Relaxed structures: P42/mnm TaO2(101) on P-62m CaP(10-10)

3 cells of TaO2(101) on 2 of CaP(10-10), with [10-1] along [0001]; the film is strained by +2.8% and −0.1% in the plane and −1.0% along its normal. The learned potential PET-MAD placed the film on the substrate, for up to three pairs of terminations. DFT then relaxed up to 6 Å on each side of the interface, with the rest of the substrate held and the rest of the film rigid, and the same atoms of each slab alone.

The interface (48 Ca, 60 O, 48 P and 30 Ta atoms), relaxed in r2SCAN+rVV10:
186
Lattice="5.7042 0 0 0 15.2519 0 0 0 50.4" pbc="T T F"
Ca 2.852 5.466 6.706
P 1.105 7.566 6.74
P 4.591 7.575 6.739
Ca 2.852 13.092 6.706
P 1.105 15.192 6.74
P 4.591 15.201 6.739
Ca 0.001 2.434 6.982
Ca 0.001 10.06 6.982
P 1.726 3.79 8.826
P 3.979 3.786 8.823
P 1.726 11.416 8.826
P 3.979 11.412 8.823
Ca 2.852 1.046 8.874
Ca 5.702 6.144 8.943
Ca 2.852 8.672 8.874
Ca 5.702 13.77 8.943
Ca 0 2.622 10.936
Ca 0 10.248 10.936
P 1.147 0 11.086
P 4.557 0 11.086
P 1.147 7.626 11.086
P 4.557 7.626 11.086
Ca 2.852 5.176 11.246
Ca 2.852 12.802 11.246
Ca 2.852 1.363 13.128
Ca 2.852 8.989 13.128
P 1.147 3.813 13.288
P 4.557 3.813 13.288
P 1.147 11.439 13.288
P 4.557 11.439 13.288
Ca 0 6.451 13.455
Ca 0 14.077 13.455
P 1.734 0 15.489
P 3.97 0 15.489
Ca 0 2.349 15.489
Ca 2.852 4.9 15.489
P 1.734 7.626 15.489
P 3.97 7.626 15.489
Ca 0 9.975 15.489
Ca 2.852 12.526 15.489
Ca 0 6.451 17.524
Ca 0 14.077 17.524
P 1.147 3.813 17.691
P 4.557 3.813 17.691
P 1.147 11.439 17.691
P 4.557 11.439 17.691
Ca 2.852 1.363 17.85
Ca 2.852 8.989 17.85
Ca 2.852 5.176 19.733
Ca 2.852 12.802 19.733
P 1.147 0 19.892
P 4.557 0 19.892
P 1.147 7.626 19.892
P 4.557 7.626 19.892
Ca 0 2.638 20.059
Ca 0 10.264 20.059
Ca 2.852 1.087 22.093
P 1.734 3.813 22.093
P 3.97 3.813 22.093
Ca 0 6.162 22.093
Ca 2.852 8.713 22.093
P 1.734 11.439 22.093
P 3.97 11.439 22.093
Ca 0 13.788 22.093
Ca 0 2.638 24.128
Ca 0 10.264 24.128
P 1.147 0 24.295
P 4.557 0 24.295
P 1.147 7.626 24.295
P 4.557 7.626 24.295
Ca 2.852 5.176 24.454
Ca 2.852 12.802 24.454
Ca 2.859 1.382 26.279
P 4.558 3.878 26.449
Ca 2.853 8.93 26.415
P 1.144 3.869 26.484
P 1.157 11.374 26.506
P 4.559 11.382 26.5
Ca 0.022 14.029 26.636
Ca 0.004 6.515 26.718
Ca 5.668 2.244 28.513
P 1.777 0.004 28.554
P 4.01 0.001 28.561
Ca 2.876 4.899 28.588
Ca 2.889 12.661 28.575
Ca 5.686 9.982 28.734
P 1.715 7.569 28.924
P 3.993 7.598 28.912
P 4.086 3.466 30.734
P 1.064 11.827 30.674
P 4.563 12.009 30.813
Ca 0.045 5.729 30.872
Ca 2.869 9.57 30.873
Ca 0.131 14.52 30.885
Ca 2.925 1.042 31.067
P 0.493 2.793 31.102
O 4.462 0.05 32.551
O 4.692 9.784 32.608
O 1.609 15.216 32.583
O 1.887 5.211 32.734
O 1.901 9.816 32.902
O 4.756 5.496 32.969
Ta 0.346 11.198 32.966
Ta 3.381 4.119 33.076
Ta 0.451 1.412 33.37
Ta 3.328 13.922 33.428
O 1.946 12.399 33.706
O 2.189 2.494 33.848
Ta 0.638 6.412 33.77
O 5.008 12.749 33.846
O 4.825 2.854 33.92
Ta 3.457 9.001 33.853
O 2.377 7.414 34.088
O 5.178 7.887 34.189
O 0.558 10.569 35.035
O 0.251 0.216 35.082
O 3.397 4.788 35.126
O 3.115 15.132 35.068
O 0.587 5.088 35.245
O 3.443 10.283 35.29
Ta 1.892 1.366 35.542
Ta 4.734 13.939 35.548
Ta 2.11 11.765 35.623
Ta 4.992 3.7 35.826
Ta 2.274 6.308 35.923
Ta 5.136 9.04 35.953
O 3.797 2.212 36.509
O 3.936 7.452 36.541
O 1.107 7.895 36.528
O 0.922 13.119 36.466
O 1.042 2.738 36.641
O 3.805 12.568 36.644
O 1.984 10.617 37.506
O 2.028 0.301 37.613
O 4.756 4.825 37.556
O 4.874 15.018 37.602
O 1.973 5.3 37.688
O 4.853 10.088 37.697
Ta 3.604 1.32 38.24
Ta 0.752 3.862 38.24
Ta 3.604 6.404 38.24
Ta 0.752 8.946 38.24
Ta 3.604 11.488 38.24
Ta 0.752 14.03 38.24
O 5.296 2.286 38.961
O 2.445 2.897 38.964
O 5.296 7.37 38.961
O 2.445 7.981 38.964
O 5.296 12.454 38.961
O 2.445 13.065 38.964
O 3.609 0.328 40.024
O 0.757 4.855 40.023
O 3.609 5.412 40.024
O 0.757 9.939 40.023
O 3.609 10.496 40.024
O 0.757 15.023 40.023
Ta 5.379 1.236 40.81
Ta 2.527 3.944 40.808
Ta 5.379 6.32 40.81
Ta 2.527 9.028 40.808
Ta 5.379 11.404 40.81
Ta 2.527 14.112 40.808
O 1.293 2.425 41.303
O 4.143 2.753 41.3
O 1.293 7.509 41.303
O 4.143 7.837 41.3
O 1.293 12.593 41.303
O 4.143 12.921 41.3
O 5.127 0.223 42.635
O 2.277 4.954 42.637
O 5.127 5.307 42.635
O 2.277 10.038 42.637
O 5.127 10.391 42.635
O 2.277 15.122 42.637
Ta 1.031 1.48 43.047
Ta 3.883 3.699 43.043
Ta 1.031 6.564 43.047
Ta 3.883 8.783 43.043
Ta 1.031 11.648 43.047
Ta 3.883 13.867 43.043
O 2.674 2.474 43.76
O 5.527 2.702 43.765
O 2.674 7.558 43.76
O 5.527 7.786 43.765
O 2.674 12.641 43.76
O 5.527 12.87 43.765

The strained slab of P42/mnm TaO2(101) alone (60 O and 30 Ta atoms), relaxed in r2SCAN+rVV10:
90
Lattice="5.7042 0 0 0 15.2519 0 0 0 24" pbc="T T F"
O 4.952 0.097 6.489
O 2.1 4.955 6.488
O 4.953 5.18 6.489
O 2.101 10.04 6.489
O 4.953 10.264 6.489
O 2.101 15.124 6.489
Ta 0.831 1.082 7.245
Ta 3.683 3.969 7.245
Ta 0.831 6.166 7.246
Ta 3.683 9.053 7.245
Ta 0.831 11.25 7.246
Ta 3.683 14.137 7.245
O 2.443 2.365 7.611
O 5.294 2.686 7.612
O 2.443 7.449 7.612
O 5.296 7.77 7.612
O 2.444 12.532 7.611
O 5.294 12.853 7.612
O 0.615 0.196 8.949
O 3.467 4.855 8.948
O 0.615 5.28 8.949
O 3.467 9.94 8.948
O 0.615 10.364 8.949
O 3.467 15.024 8.948
Ta 2.276 1.323 9.521
Ta 5.128 3.728 9.52
Ta 2.276 6.407 9.521
Ta 5.128 8.812 9.52
Ta 2.276 11.492 9.521
Ta 5.127 13.896 9.52
O 3.997 2.291 10.241
O 1.145 2.761 10.241
O 3.997 7.375 10.241
O 1.145 7.845 10.241
O 3.998 12.459 10.241
O 1.145 12.929 10.241
O 2.044 0.225 11.322
O 4.896 4.826 11.321
O 2.044 5.309 11.322
O 4.896 9.91 11.321
O 2.044 10.393 11.322
O 4.896 14.994 11.321
Ta 3.674 1.255 11.933
Ta 0.821 3.797 11.933
Ta 3.674 6.339 11.933
Ta 0.821 8.881 11.933
Ta 3.674 11.423 11.933
Ta 0.821 13.965 11.933
O 5.366 2.221 12.654
O 2.514 2.832 12.656
O 5.366 7.305 12.654
O 2.514 7.915 12.656
O 5.366 12.389 12.654
O 2.514 12.999 12.656
O 3.679 0.263 13.717
O 0.826 4.79 13.716
O 3.679 5.347 13.717
O 0.826 9.874 13.716
O 3.679 10.431 13.717
O 0.826 14.958 13.716
Ta 5.448 1.17 14.502
Ta 2.597 3.879 14.5
Ta 5.448 6.254 14.502
Ta 2.597 8.963 14.5
Ta 5.448 11.338 14.502
Ta 2.597 14.047 14.5
O 1.363 2.359 14.996
O 4.212 2.688 14.993
O 1.363 7.443 14.996
O 4.212 7.772 14.993
O 1.363 12.527 14.996
O 4.212 12.855 14.993
O 5.196 0.158 16.328
O 2.347 4.888 16.33
O 5.196 5.242 16.328
O 2.347 9.972 16.33
O 5.196 10.326 16.328
O 2.347 15.056 16.33
Ta 1.101 1.414 16.74
Ta 3.953 3.633 16.736
Ta 1.101 6.498 16.74
Ta 3.953 8.717 16.736
Ta 1.101 11.582 16.74
Ta 3.953 13.801 16.736
O 2.743 2.408 17.453
O 5.596 2.637 17.458
O 2.743 7.492 17.453
O 5.596 7.721 17.458
O 2.743 12.576 17.453
O 5.596 12.805 17.458
